Relaxed structures from a DFT study of these cases:
- a 2-atom Al cluster on Cu(111)
- a single Al adatom on Cu(111)
- a 3-atom Al cluster on Cu(111)
- a 4-atom Al cluster on Cu(111)
- a 5-atom Al cluster on Cu(111)
- a 6-atom Al cluster on Cu(111)

They can include metastable forms and reference structures, such as a clean host or a free molecule. Learned potentials proposed many of the starting structures, and made any amorphous part.

A slab (Al4Cu64), relaxed in r2SCAN+rVV10 with the first 32 atoms held:
68
Lattice="10.0709 0 0 5.0354 8.7217 0 0 0 24.7" pbc="T T F"
Cu 1.259 0.727 2
Cu 3.777 0.727 2
Cu 6.294 0.727 2
Cu 8.812 0.727 2
Cu 2.518 2.907 2
Cu 5.035 2.907 2
Cu 7.553 2.907 2
Cu 10.071 2.907 2
Cu 3.777 5.088 2
Cu 6.294 5.088 2
Cu 8.812 5.088 2
Cu 11.33 5.088 2
Cu 5.035 7.268 2
Cu 7.553 7.268 2
Cu 10.071 7.268 2
Cu 12.589 7.268 2
Cu 2.518 1.454 4.056
Cu 5.035 1.454 4.056
Cu 7.553 1.454 4.056
Cu 10.071 1.454 4.056
Cu 3.777 3.634 4.056
Cu 6.294 3.634 4.056
Cu 8.812 3.634 4.056
Cu 11.33 3.634 4.056
Cu 5.035 5.814 4.056
Cu 7.553 5.814 4.056
Cu 10.071 5.814 4.056
Cu 12.589 5.814 4.056
Cu 6.294 7.995 4.056
Cu 8.812 7.995 4.056
Cu 11.33 7.995 4.056
Cu 13.848 7.995 4.056
Cu 0.009 0.004 6.1
Cu 2.531 0.007 6.101
Cu 5.045 0.01 6.093
Cu 7.559 0.007 6.096
Cu 1.272 2.188 6.102
Cu 3.797 2.192 6.133
Cu 6.3 2.179 6.1
Cu 8.82 2.192 6.094
Cu 2.532 4.364 6.093
Cu 5.04 4.366 6.103
Cu 7.56 4.364 6.08
Cu 10.092 4.355 6.057
Cu 3.786 6.542 6.096
Cu 6.309 6.54 6.095
Cu 11.333 6.543 6.093
Cu 8.818 6.561 6.056
Cu 1.266 0.731 8.137
Cu 8.826 0.721 8.13
Cu 7.559 2.876 8.134
Cu 6.277 5.106 8.141
Cu 8.848 5.107 8.051
Cu 11.373 5.063 8.131
Cu 5.04 7.281 8.13
Cu 7.526 7.297 8.148
Cu 10.07 7.317 8.13
Cu 12.633 7.292 8.138
Cu 3.779 0.735 8.16
Cu 6.312 0.724 8.161
Cu 2.525 2.905 8.161
Cu 5.067 2.924 8.185
Cu 10.08 2.869 8.151
Cu 3.786 5.102 8.16
Al 7.46 4.288 10.091
Al 11.435 6.607 10.091
Al 8.757 6.658 10.148
Al 10.16 4.252 10.152

A slab (Al4Cu64), relaxed in r2SCAN+rVV10 with the first 32 atoms held:
68
Lattice="10.0709 0 0 5.0354 8.7217 0 0 0 24.7" pbc="T T F"
Cu 1.259 0.727 2
Cu 3.777 0.727 2
Cu 6.294 0.727 2
Cu 8.812 0.727 2
Cu 2.518 2.907 2
Cu 5.035 2.907 2
Cu 7.553 2.907 2
Cu 10.071 2.907 2
Cu 3.777 5.088 2
Cu 6.294 5.088 2
Cu 8.812 5.088 2
Cu 11.33 5.088 2
Cu 5.035 7.268 2
Cu 7.553 7.268 2
Cu 10.071 7.268 2
Cu 12.589 7.268 2
Cu 2.518 1.454 4.056
Cu 5.035 1.454 4.056
Cu 7.553 1.454 4.056
Cu 10.071 1.454 4.056
Cu 3.777 3.634 4.056
Cu 6.294 3.634 4.056
Cu 8.812 3.634 4.056
Cu 11.33 3.634 4.056
Cu 5.035 5.814 4.056
Cu 7.553 5.814 4.056
Cu 10.071 5.814 4.056
Cu 12.589 5.814 4.056
Cu 6.294 7.995 4.056
Cu 8.812 7.995 4.056
Cu 11.33 7.995 4.056
Cu 13.848 7.995 4.056
Cu 0.023 0.003 6.072
Cu 2.524 0.003 6.072
Cu 5.051 0.008 6.077
Cu 7.568 0.008 6.076
Cu 1.274 2.19 6.111
Cu 3.792 2.188 6.077
Cu 6.31 2.188 6.089
Cu 8.828 2.189 6.077
Cu 2.538 4.367 6.11
Cu 5.051 4.368 6.077
Cu 7.569 4.369 6.076
Cu 10.083 4.367 6.11
Cu 3.791 6.548 6.11
Cu 8.829 6.548 6.11
Cu 6.31 6.559 6.072
Cu 11.346 6.554 6.11
Cu 1.276 0.727 8.128
Cu 3.746 0.708 8.088
Cu 6.313 0.704 8.124
Cu 8.878 0.707 8.088
Cu 5.026 2.932 8.126
Cu 7.598 2.933 8.123
Cu 11.348 5.096 8.122
Cu 6.311 5.153 8.087
Cu 5.06 7.281 8.128
Cu 7.563 7.281 8.127
Cu 2.538 2.904 8.161
Cu 10.086 2.904 8.162
Cu 3.805 5.1 8.161
Cu 8.819 5.1 8.161
Cu 10.08 7.285 8.16
Cu 12.615 7.284 8.161
Al 4.847 1.34 10.066
Al 7.783 1.347 10.066
Al 6.317 3.887 10.067
Al 6.311 2.192 12

A slab (Al4Cu64), relaxed in r2SCAN+rVV10 with the first 32 atoms held:
68
Lattice="10.0709 0 0 5.0354 8.7217 0 0 0 24.7" pbc="T T F"
Cu 1.259 0.727 2
Cu 3.777 0.727 2
Cu 6.294 0.727 2
Cu 8.812 0.727 2
Cu 2.518 2.907 2
Cu 5.035 2.907 2
Cu 7.553 2.907 2
Cu 10.071 2.907 2
Cu 3.777 5.088 2
Cu 6.294 5.088 2
Cu 8.812 5.088 2
Cu 11.33 5.088 2
Cu 5.035 7.268 2
Cu 7.553 7.268 2
Cu 10.071 7.268 2
Cu 12.589 7.268 2
Cu 2.518 1.454 4.056
Cu 5.035 1.454 4.056
Cu 7.553 1.454 4.056
Cu 10.071 1.454 4.056
Cu 3.777 3.634 4.056
Cu 6.294 3.634 4.056
Cu 8.812 3.634 4.056
Cu 11.33 3.634 4.056
Cu 5.035 5.814 4.056
Cu 7.553 5.814 4.056
Cu 10.071 5.814 4.056
Cu 12.589 5.814 4.056
Cu 6.294 7.995 4.056
Cu 8.812 7.995 4.056
Cu 11.33 7.995 4.056
Cu 13.848 7.995 4.056
Cu 0.005 0.008 6.078
Cu 2.524 0.003 6.101
Cu 5.044 0.008 6.078
Cu 7.559 0.005 6.081
Cu 1.26 2.182 6.077
Cu 3.788 2.183 6.078
Cu 6.296 2.181 6.106
Cu 8.823 2.181 6.107
Cu 2.523 4.366 6.072
Cu 5.044 4.363 6.082
Cu 7.559 4.37 6.107
Cu 10.075 4.362 6.081
Cu 3.781 6.543 6.072
Cu 6.304 6.541 6.078
Cu 8.815 6.541 6.077
Cu 11.337 6.543 6.072
Cu 1.266 0.729 8.121
Cu 3.781 0.729 8.125
Cu 8.825 0.723 8.148
Cu 2.523 2.854 8.088
Cu 7.56 2.911 8.113
Cu 10.087 2.909 8.146
Cu 3.805 5.079 8.122
Cu 6.298 5.101 8.148
Cu 8.822 5.101 8.146
Cu 11.315 5.079 8.122
Cu 5.09 7.299 8.089
Cu 7.559 7.273 8.12
Cu 10.028 7.299 8.088
Cu 12.596 7.297 8.122
Cu 6.295 0.722 8.15
Cu 5.032 2.909 8.15
Al 2.524 4.121 10.066
Al 3.991 6.664 10.067
Al 11.125 6.667 10.066
Al 12.593 5.817 11.993

A slab (Al4Cu64), relaxed in RPBE with the first 32 atoms held:
68
Lattice="10.3891 0 0 5.1946 8.9972 0 0 0 25.4805" pbc="T T F"
Cu 1.299 0.75 2.063
Cu 3.896 0.75 2.063
Cu 6.493 0.75 2.063
Cu 9.091 0.75 2.063
Cu 2.598 2.999 2.063
Cu 5.194 2.999 2.063
Cu 7.792 2.999 2.063
Cu 10.389 2.999 2.063
Cu 3.896 5.249 2.063
Cu 6.493 5.249 2.063
Cu 9.091 5.249 2.063
Cu 11.688 5.249 2.063
Cu 5.194 7.498 2.063
Cu 7.792 7.498 2.063
Cu 10.389 7.498 2.063
Cu 12.987 7.498 2.063
Cu 2.598 1.5 4.184
Cu 5.194 1.5 4.184
Cu 7.792 1.5 4.184
Cu 10.389 1.5 4.184
Cu 3.896 3.749 4.184
Cu 6.493 3.749 4.184
Cu 9.091 3.749 4.184
Cu 11.688 3.749 4.184
Cu 5.194 5.998 4.184
Cu 7.792 5.998 4.184
Cu 10.389 5.998 4.184
Cu 12.987 5.998 4.184
Cu 6.493 8.248 4.184
Cu 9.091 8.248 4.184
Cu 11.688 8.248 4.184
Cu 14.286 8.248 4.184
Cu 6.474 2.238 6.249
Cu 2.599 0.001 6.275
Cu 7.798 0.005 6.269
Cu 10.386 0 6.279
Cu 3.893 2.248 6.272
Cu 9.1 2.247 6.268
Cu 1.306 2.253 6.288
Cu 5.203 4.501 6.27
Cu 7.795 4.508 6.268
Cu 10.386 4.497 6.273
Cu 12.981 4.497 6.31
Cu 3.895 6.747 6.29
Cu 6.491 6.745 6.279
Cu 11.684 6.743 6.31
Cu 9.097 6.753 6.288
Cu 10.386 8.996 6.272
Cu 7.761 2.982 8.288
Cu 1.303 0.744 8.371
Cu 3.862 0.73 8.4
Cu 6.502 0.7 8.366
Cu 9.127 0.731 8.407
Cu 2.6 2.988 8.411
Cu 5.156 3.032 8.366
Cu 10.419 2.994 8.395
Cu 11.677 5.242 8.428
Cu 3.903 5.26 8.402
Cu 6.495 5.29 8.408
Cu 9.101 5.277 8.394
Cu 5.202 7.502 8.379
Cu 7.789 7.505 8.37
Cu 10.381 7.505 8.411
Cu 13.001 7.498 8.402
Al 7.837 1.381 10.434
Al 5.14 1.467 10.374
Al 6.412 3.848 10.435
Al 9.143 3.781 10.382

A slab (Al4Cu64), relaxed in PBEsol with the first 32 atoms held:
68
Lattice="10.08 0 0 5.04 8.7295 0 0 0 24.7222" pbc="T T F"
Cu 1.26 0.728 2.002
Cu 3.78 0.728 2.002
Cu 6.3 0.728 2.002
Cu 8.82 0.728 2.002
Cu 2.52 2.91 2.002
Cu 5.04 2.91 2.002
Cu 7.56 2.91 2.002
Cu 10.08 2.91 2.002
Cu 3.78 5.093 2.002
Cu 6.3 5.093 2.002
Cu 8.82 5.093 2.002
Cu 11.34 5.093 2.002
Cu 5.04 7.275 2.002
Cu 7.56 7.275 2.002
Cu 10.08 7.275 2.002
Cu 12.6 7.275 2.002
Cu 2.52 1.455 4.06
Cu 5.04 1.455 4.06
Cu 7.56 1.455 4.06
Cu 10.08 1.455 4.06
Cu 3.78 3.637 4.06
Cu 6.3 3.637 4.06
Cu 8.82 3.637 4.06
Cu 11.34 3.637 4.06
Cu 5.04 5.819 4.06
Cu 7.56 5.819 4.06
Cu 10.08 5.819 4.06
Cu 12.6 5.819 4.06
Cu 6.3 8.002 4.06
Cu 8.82 8.002 4.06
Cu 11.34 8.002 4.06
Cu 13.861 8.002 4.06
Cu 7.566 0.003 6.089
Cu 1.27 2.183 6.105
Cu 3.778 2.182 6.09
Cu 6.284 2.173 6.073
Cu 8.829 2.181 6.086
Cu 5.046 4.368 6.09
Cu 7.563 4.373 6.086
Cu 10.079 4.364 6.09
Cu 12.595 4.364 6.132
Cu 6.298 6.546 6.099
Cu 11.337 6.544 6.132
Cu 13.858 6.546 6.113
Cu 8.826 6.556 6.104
Cu 5.038 8.728 6.099
Cu 7.556 8.727 6.089
Cu 10.079 8.728 6.09
Cu 1.262 0.72 8.135
Cu 3.738 0.703 8.131
Cu 6.305 0.683 8.128
Cu 5.004 2.936 8.128
Cu 7.538 2.897 8.063
Cu 10.115 2.901 8.14
Cu 8.83 5.127 8.139
Cu 5.045 7.277 8.143
Cu 7.555 7.28 8.134
Cu 8.856 0.71 8.154
Cu 2.525 2.899 8.174
Cu 3.788 5.101 8.166
Cu 6.303 5.132 8.154
Cu 11.33 5.086 8.188
Cu 10.073 7.284 8.174
Cu 12.612 7.277 8.166
Al 4.926 1.389 10.091
Al 8.932 3.704 10.097
Al 7.614 1.32 10.154
Al 6.208 3.752 10.154

A slab (Al4Cu64), relaxed in RPBE with the first 32 atoms held:
68
Lattice="10.3891 0 0 5.1946 8.9972 0 0 0 25.4805" pbc="T T F"
Cu 1.299 0.75 2.063
Cu 3.896 0.75 2.063
Cu 6.493 0.75 2.063
Cu 9.091 0.75 2.063
Cu 2.598 2.999 2.063
Cu 5.194 2.999 2.063
Cu 7.792 2.999 2.063
Cu 10.389 2.999 2.063
Cu 3.896 5.249 2.063
Cu 6.493 5.249 2.063
Cu 9.091 5.249 2.063
Cu 11.688 5.249 2.063
Cu 5.194 7.498 2.063
Cu 7.792 7.498 2.063
Cu 10.389 7.498 2.063
Cu 12.987 7.498 2.063
Cu 2.598 1.5 4.184
Cu 5.194 1.5 4.184
Cu 7.792 1.5 4.184
Cu 10.389 1.5 4.184
Cu 3.896 3.749 4.184
Cu 6.493 3.749 4.184
Cu 9.091 3.749 4.184
Cu 11.688 3.749 4.184
Cu 5.194 5.998 4.184
Cu 7.792 5.998 4.184
Cu 10.389 5.998 4.184
Cu 12.987 5.998 4.184
Cu 6.493 8.248 4.184
Cu 9.091 8.248 4.184
Cu 11.688 8.248 4.184
Cu 14.286 8.248 4.184
Cu 5.193 0 6.262
Cu 7.793 0 6.262
Cu 3.895 2.248 6.263
Cu 6.493 2.249 6.274
Cu 9.09 2.248 6.263
Cu 11.687 2.251 6.295
Cu 2.602 4.496 6.296
Cu 5.195 4.499 6.263
Cu 7.79 4.499 6.263
Cu 10.384 4.496 6.296
Cu 9.092 6.747 6.294
Cu 14.283 6.747 6.295
Cu 6.493 6.753 6.261
Cu 11.687 6.753 6.296
Cu 5.199 8.994 6.261
Cu 7.786 8.994 6.261
Cu 1.297 0.74 8.369
Cu 3.85 0.723 8.354
Cu 6.492 0.712 8.368
Cu 9.134 0.724 8.355
Cu 2.597 2.986 8.408
Cu 5.16 3.017 8.369
Cu 7.823 3.018 8.37
Cu 10.387 2.986 8.407
Cu 11.687 5.248 8.367
Cu 3.907 5.253 8.408
Cu 6.492 5.299 8.356
Cu 9.078 5.253 8.407
Cu 5.202 7.502 8.369
Cu 7.782 7.502 8.369
Cu 10.377 7.505 8.408
Cu 12.996 7.505 8.408
Al 5.019 1.397 10.353
Al 7.962 1.397 10.353
Al 6.489 3.947 10.354
Al 6.489 2.247 12.366

A slab (Al4Cu64), relaxed in PBEsol with the first 32 atoms held:
68
Lattice="10.08 0 0 5.04 8.7295 0 0 0 24.7222" pbc="T T F"
Cu 1.26 0.728 2.002
Cu 3.78 0.728 2.002
Cu 6.3 0.728 2.002
Cu 8.82 0.728 2.002
Cu 2.52 2.91 2.002
Cu 5.04 2.91 2.002
Cu 7.56 2.91 2.002
Cu 10.08 2.91 2.002
Cu 3.78 5.093 2.002
Cu 6.3 5.093 2.002
Cu 8.82 5.093 2.002
Cu 11.34 5.093 2.002
Cu 5.04 7.275 2.002
Cu 7.56 7.275 2.002
Cu 10.08 7.275 2.002
Cu 12.6 7.275 2.002
Cu 2.52 1.455 4.06
Cu 5.04 1.455 4.06
Cu 7.56 1.455 4.06
Cu 10.08 1.455 4.06
Cu 3.78 3.637 4.06
Cu 6.3 3.637 4.06
Cu 8.82 3.637 4.06
Cu 11.34 3.637 4.06
Cu 5.04 5.819 4.06
Cu 7.56 5.819 4.06
Cu 10.08 5.819 4.06
Cu 12.6 5.819 4.06
Cu 6.3 8.002 4.06
Cu 8.82 8.002 4.06
Cu 11.34 8.002 4.06
Cu 13.861 8.002 4.06
Cu 3.774 2.18 6.082
Cu 6.294 2.179 6.096
Cu 8.815 2.18 6.082
Cu 11.334 2.182 6.115
Cu 2.518 4.36 6.115
Cu 5.034 4.362 6.082
Cu 7.555 4.362 6.082
Cu 10.07 4.36 6.115
Cu 8.816 6.543 6.115
Cu 11.334 6.548 6.115
Cu 13.852 6.543 6.115
Cu 6.294 6.555 6.076
Cu 5.044 8.721 6.076
Cu 7.546 8.722 6.076
Cu 10.075 8.726 6.082
Cu 12.594 8.726 6.082
Cu 1.254 0.717 8.133
Cu 3.724 0.696 8.091
Cu 6.294 0.694 8.132
Cu 8.865 0.695 8.09
Cu 5.007 2.922 8.132
Cu 7.581 2.922 8.132
Cu 6.294 5.148 8.09
Cu 11.334 5.089 8.128
Cu 5.041 7.276 8.133
Cu 7.547 7.276 8.133
Cu 2.517 2.896 8.168
Cu 10.071 2.895 8.168
Cu 3.785 5.093 8.168
Cu 8.803 5.093 8.168
Cu 10.066 7.28 8.168
Cu 12.602 7.279 8.168
Al 4.822 1.329 10.069
Al 7.768 1.329 10.069
Al 6.293 3.881 10.069
Al 6.297 2.18 12.021

A slab (Al5Cu64), relaxed in r2SCAN+rVV10 with the first 32 atoms held:
69
Lattice="10.0709 0 0 5.0354 8.7217 0 0 0 24.7" pbc="T T F"
Cu 1.259 0.727 2
Cu 3.777 0.727 2
Cu 6.294 0.727 2
Cu 8.812 0.727 2
Cu 2.518 2.907 2
Cu 5.035 2.907 2
Cu 7.553 2.907 2
Cu 10.071 2.907 2
Cu 3.777 5.088 2
Cu 6.294 5.088 2
Cu 8.812 5.088 2
Cu 11.33 5.088 2
Cu 5.035 7.268 2
Cu 7.553 7.268 2
Cu 10.071 7.268 2
Cu 12.589 7.268 2
Cu 2.518 1.454 4.056
Cu 5.035 1.454 4.056
Cu 7.553 1.454 4.056
Cu 10.071 1.454 4.056
Cu 3.777 3.634 4.056
Cu 6.294 3.634 4.056
Cu 8.812 3.634 4.056
Cu 11.33 3.634 4.056
Cu 5.035 5.814 4.056
Cu 7.553 5.814 4.056
Cu 10.071 5.814 4.056
Cu 12.589 5.814 4.056
Cu 6.294 7.995 4.056
Cu 8.812 7.995 4.056
Cu 11.33 7.995 4.056
Cu 13.848 7.995 4.056
Cu 2.515 -0.001 6.113
Cu 7.555 0.014 6.081
Cu 3.777 2.185 6.113
Cu 6.292 2.181 6.083
Cu 8.814 2.192 6.095
Cu 11.318 2.189 6.138
Cu 2.521 4.363 6.077
Cu 5.039 4.355 6.094
Cu 7.548 4.365 6.075
Cu 10.064 4.357 6.095
Cu 6.302 6.543 6.093
Cu 8.811 6.545 6.083
Cu 11.319 6.535 6.08
Cu 13.845 6.545 6.091
Cu 5.037 8.72 6.079
Cu 10.075 8.72 6.082
Cu 3.769 0.731 8.144
Cu 8.861 0.741 8.119
Cu 6.255 0.759 8.129
Cu 7.538 2.952 8.123
Cu 11.345 5.04 8.119
Cu 3.803 5.073 8.13
Cu 6.286 5.093 8.125
Cu 8.768 5.08 8.123
Cu 5.06 7.253 8.132
Cu 10.025 7.287 8.129
Cu 12.552 7.291 8.094
Cu 1.264 0.719 8.166
Cu 2.527 2.906 8.163
Cu 5.039 2.915 8.159
Cu 10.045 2.924 8.206
Cu 7.547 7.261 8.157
Al 7.587 1.58 10.081
Al 9.985 5.721 10.08
Al 12.657 5.701 10.146
Al 13.982 8.002 10.148
Al 11.199 8.073 10.208

A slab (Al5Cu64), relaxed in r2SCAN+rVV10 with the first 32 atoms held:
69
Lattice="10.0709 0 0 5.0354 8.7217 0 0 0 24.7" pbc="T T F"
Cu 1.259 0.727 2
Cu 3.777 0.727 2
Cu 6.294 0.727 2
Cu 8.812 0.727 2
Cu 2.518 2.907 2
Cu 5.035 2.907 2
Cu 7.553 2.907 2
Cu 10.071 2.907 2
Cu 3.777 5.088 2
Cu 6.294 5.088 2
Cu 8.812 5.088 2
Cu 11.33 5.088 2
Cu 5.035 7.268 2
Cu 7.553 7.268 2
Cu 10.071 7.268 2
Cu 12.589 7.268 2
Cu 2.518 1.454 4.056
Cu 5.035 1.454 4.056
Cu 7.553 1.454 4.056
Cu 10.071 1.454 4.056
Cu 3.777 3.634 4.056
Cu 6.294 3.634 4.056
Cu 8.812 3.634 4.056
Cu 11.33 3.634 4.056
Cu 5.035 5.814 4.056
Cu 7.553 5.814 4.056
Cu 10.071 5.814 4.056
Cu 12.589 5.814 4.056
Cu 6.294 7.995 4.056
Cu 8.812 7.995 4.056
Cu 11.33 7.995 4.056
Cu 13.848 7.995 4.056
Cu 7.573 0.004 6.098
Cu 10.07 0.004 6.098
Cu 1.275 2.176 6.094
Cu 3.786 2.199 6.058
Cu 6.296 2.175 6.095
Cu 8.821 2.176 6.094
Cu 2.526 4.367 6.093
Cu 5.046 4.366 6.094
Cu 7.563 4.364 6.1
Cu 10.079 4.364 6.099
Cu 6.301 6.54 6.104
Cu 11.343 6.54 6.104
Cu 3.787 6.551 6.119
Cu 8.822 6.55 6.089
Cu 7.562 8.72 6.08
Cu 10.08 8.72 6.081
Cu 1.239 0.684 8.129
Cu 6.336 0.683 8.131
Cu 3.787 0.764 8.092
Cu 7.59 2.927 8.131
Cu 10.056 2.927 8.13
Cu 2.526 2.951 8.136
Cu 5.05 2.95 8.137
Cu 3.789 5.096 8.145
Cu 8.823 5.082 8.134
Cu 7.569 7.229 8.134
Cu 10.078 7.228 8.134
Cu 8.823 0.743 8.201
Cu 6.315 5.083 8.162
Cu 11.333 5.082 8.162
Cu 5.051 7.256 8.161
Cu 12.597 7.256 8.16
Al 6.429 2.204 10.089
Al 11.215 2.207 10.087
Al 3.786 2.321 10.214
Al 7.493 8.6 10.15
Al 10.146 8.598 10.151

A slab (Al5Cu64), relaxed in r2SCAN+rVV10 with the first 32 atoms held:
69
Lattice="10.0709 0 0 5.0354 8.7217 0 0 0 24.7" pbc="T T F"
Cu 1.259 0.727 2
Cu 3.777 0.727 2
Cu 6.294 0.727 2
Cu 8.812 0.727 2
Cu 2.518 2.907 2
Cu 5.035 2.907 2
Cu 7.553 2.907 2
Cu 10.071 2.907 2
Cu 3.777 5.088 2
Cu 6.294 5.088 2
Cu 8.812 5.088 2
Cu 11.33 5.088 2
Cu 5.035 7.268 2
Cu 7.553 7.268 2
Cu 10.071 7.268 2
Cu 12.589 7.268 2
Cu 2.518 1.454 4.056
Cu 5.035 1.454 4.056
Cu 7.553 1.454 4.056
Cu 10.071 1.454 4.056
Cu 3.777 3.634 4.056
Cu 6.294 3.634 4.056
Cu 8.812 3.634 4.056
Cu 11.33 3.634 4.056
Cu 5.035 5.814 4.056
Cu 7.553 5.814 4.056
Cu 10.071 5.814 4.056
Cu 12.589 5.814 4.056
Cu 6.294 7.995 4.056
Cu 8.812 7.995 4.056
Cu 11.33 7.995 4.056
Cu 13.848 7.995 4.056
Cu 7.553 0.002 6.085
Cu 10.067 0.005 6.071
Cu 1.28 2.189 6.059
Cu 3.785 2.176 6.081
Cu 6.285 2.178 6.09
Cu 8.814 2.179 6.072
Cu 5.033 4.359 6.12
Cu 7.56 4.372 6.087
Cu 10.071 4.361 6.086
Cu 12.591 4.37 6.076
Cu 6.303 6.544 6.092
Cu 8.812 6.535 6.136
Cu 13.843 6.539 6.097
Cu 11.34 6.56 6.085
Cu 7.561 8.714 6.076
Cu 10.086 8.72 6.094
Cu 1.274 0.733 8.067
Cu 3.828 0.709 8.114
Cu 8.768 0.713 8.122
Cu 7.508 2.936 8.093
Cu 10.105 2.88 8.088
Cu 2.582 2.954 8.116
Cu 6.304 5.095 8.13
Cu 11.345 5.156 8.091
Cu 5.041 7.231 8.117
Cu 10.081 7.273 8.134
Cu 6.301 0.738 8.157
Cu 5.041 2.906 8.168
Cu 3.78 5.103 8.165
Cu 8.836 5.058 8.205
Cu 7.556 7.279 8.188
Cu 12.603 7.279 8.161
Al 2.596 1.38 10.041
Al 8.677 2.346 10.044
Al 11.277 3.836 10.042
Al 5.073 8.624 10.043
Al 10.67 1.88 11.657

A slab (Al5Cu64), relaxed in r2SCAN+rVV10 with the first 32 atoms held:
69
Lattice="10.0709 0 0 5.0354 8.7217 0 0 0 24.7" pbc="T T F"
Cu 1.259 0.727 2
Cu 3.777 0.727 2
Cu 6.294 0.727 2
Cu 8.812 0.727 2
Cu 2.518 2.907 2
Cu 5.035 2.907 2
Cu 7.553 2.907 2
Cu 10.071 2.907 2
Cu 3.777 5.088 2
Cu 6.294 5.088 2
Cu 8.812 5.088 2
Cu 11.33 5.088 2
Cu 5.035 7.268 2
Cu 7.553 7.268 2
Cu 10.071 7.268 2
Cu 12.589 7.268 2
Cu 2.518 1.454 4.056
Cu 5.035 1.454 4.056
Cu 7.553 1.454 4.056
Cu 10.071 1.454 4.056
Cu 3.777 3.634 4.056
Cu 6.294 3.634 4.056
Cu 8.812 3.634 4.056
Cu 11.33 3.634 4.056
Cu 5.035 5.814 4.056
Cu 7.553 5.814 4.056
Cu 10.071 5.814 4.056
Cu 12.589 5.814 4.056
Cu 6.294 7.995 4.056
Cu 8.812 7.995 4.056
Cu 11.33 7.995 4.056
Cu 13.848 7.995 4.056
Cu 0.013 0.005 6.084
Cu 7.552 0.004 6.082
Cu 1.274 2.187 6.081
Cu 3.784 2.196 6.143
Cu 6.295 2.189 6.087
Cu 8.819 2.168 6.063
Cu 2.524 4.362 6.098
Cu 5.037 4.361 6.095
Cu 7.561 4.372 6.077
Cu 10.071 4.373 6.077
Cu 6.297 6.559 6.096
Cu 8.816 6.552 6.089
Cu 11.335 6.557 6.1
Cu 13.853 6.553 6.12
Cu 7.567 8.72 6.098
Cu 10.066 8.718 6.092
Cu 1.306 0.702 8.123
Cu 3.785 0.731 8.14
Cu 6.258 0.696 8.109
Cu 8.817 0.661 8.13
Cu 7.59 2.905 8.084
Cu 10.074 2.906 8.072
Cu 3.784 5.087 8.135
Cu 6.262 5.123 8.111
Cu 8.815 5.15 8.133
Cu 11.373 5.12 8.124
Cu 2.511 2.913 8.203
Cu 5.075 2.913 8.21
Cu 5.049 7.271 8.166
Cu 7.558 7.273 8.163
Cu 10.078 7.269 8.163
Cu 12.59 7.27 8.166
Al 7.388 1.436 10.055
Al 10.199 1.452 10.056
Al 7.381 4.393 10.058
Al 10.202 4.383 10.056
Al 8.781 2.921 11.694

A slab (Al5Cu64), relaxed in RPBE with the first 32 atoms held:
69
Lattice="10.3891 0 0 5.1946 8.9972 0 0 0 25.4805" pbc="T T F"
Cu 1.299 0.75 2.063
Cu 3.896 0.75 2.063
Cu 6.493 0.75 2.063
Cu 9.091 0.75 2.063
Cu 2.598 2.999 2.063
Cu 5.194 2.999 2.063
Cu 7.792 2.999 2.063
Cu 10.389 2.999 2.063
Cu 3.896 5.249 2.063
Cu 6.493 5.249 2.063
Cu 9.091 5.249 2.063
Cu 11.688 5.249 2.063
Cu 5.194 7.498 2.063
Cu 7.792 7.498 2.063
Cu 10.389 7.498 2.063
Cu 12.987 7.498 2.063
Cu 2.598 1.5 4.184
Cu 5.194 1.5 4.184
Cu 7.792 1.5 4.184
Cu 10.389 1.5 4.184
Cu 3.896 3.749 4.184
Cu 6.493 3.749 4.184
Cu 9.091 3.749 4.184
Cu 11.688 3.749 4.184
Cu 5.194 5.998 4.184
Cu 7.792 5.998 4.184
Cu 10.389 5.998 4.184
Cu 12.987 5.998 4.184
Cu 6.493 8.248 4.184
Cu 9.091 8.248 4.184
Cu 11.688 8.248 4.184
Cu 14.286 8.248 4.184
Cu 7.792 0.016 6.268
Cu 3.895 2.254 6.299
Cu 6.491 2.254 6.272
Cu 9.09 2.259 6.287
Cu 11.674 2.257 6.323
Cu 2.601 4.5 6.267
Cu 5.195 4.494 6.284
Cu 7.79 4.5 6.278
Cu 10.381 4.494 6.287
Cu 9.086 6.747 6.272
Cu 11.674 6.74 6.268
Cu 6.497 6.75 6.284
Cu 14.281 6.75 6.282
Cu 5.195 8.993 6.267
Cu 7.787 8.996 6.298
Cu 10.392 8.996 6.266
Cu 12.943 7.523 8.332
Cu 1.305 0.741 8.41
Cu 3.886 0.755 8.391
Cu 6.446 0.783 8.375
Cu 9.143 0.758 8.371
Cu 2.608 2.997 8.41
Cu 5.198 3.01 8.406
Cu 7.779 3.036 8.401
Cu 3.92 5.235 8.395
Cu 9.053 5.242 8.401
Cu 11.708 5.199 8.371
Cu 6.486 5.253 8.375
Cu 5.218 7.484 8.396
Cu 7.784 7.489 8.405
Cu 10.336 7.521 8.375
Cu 10.365 3.013 8.456
Al 7.822 1.573 10.377
Al 10.343 5.934 10.377
Al 13.043 5.917 10.44
Al 14.385 8.243 10.441
Al 11.552 8.326 10.485
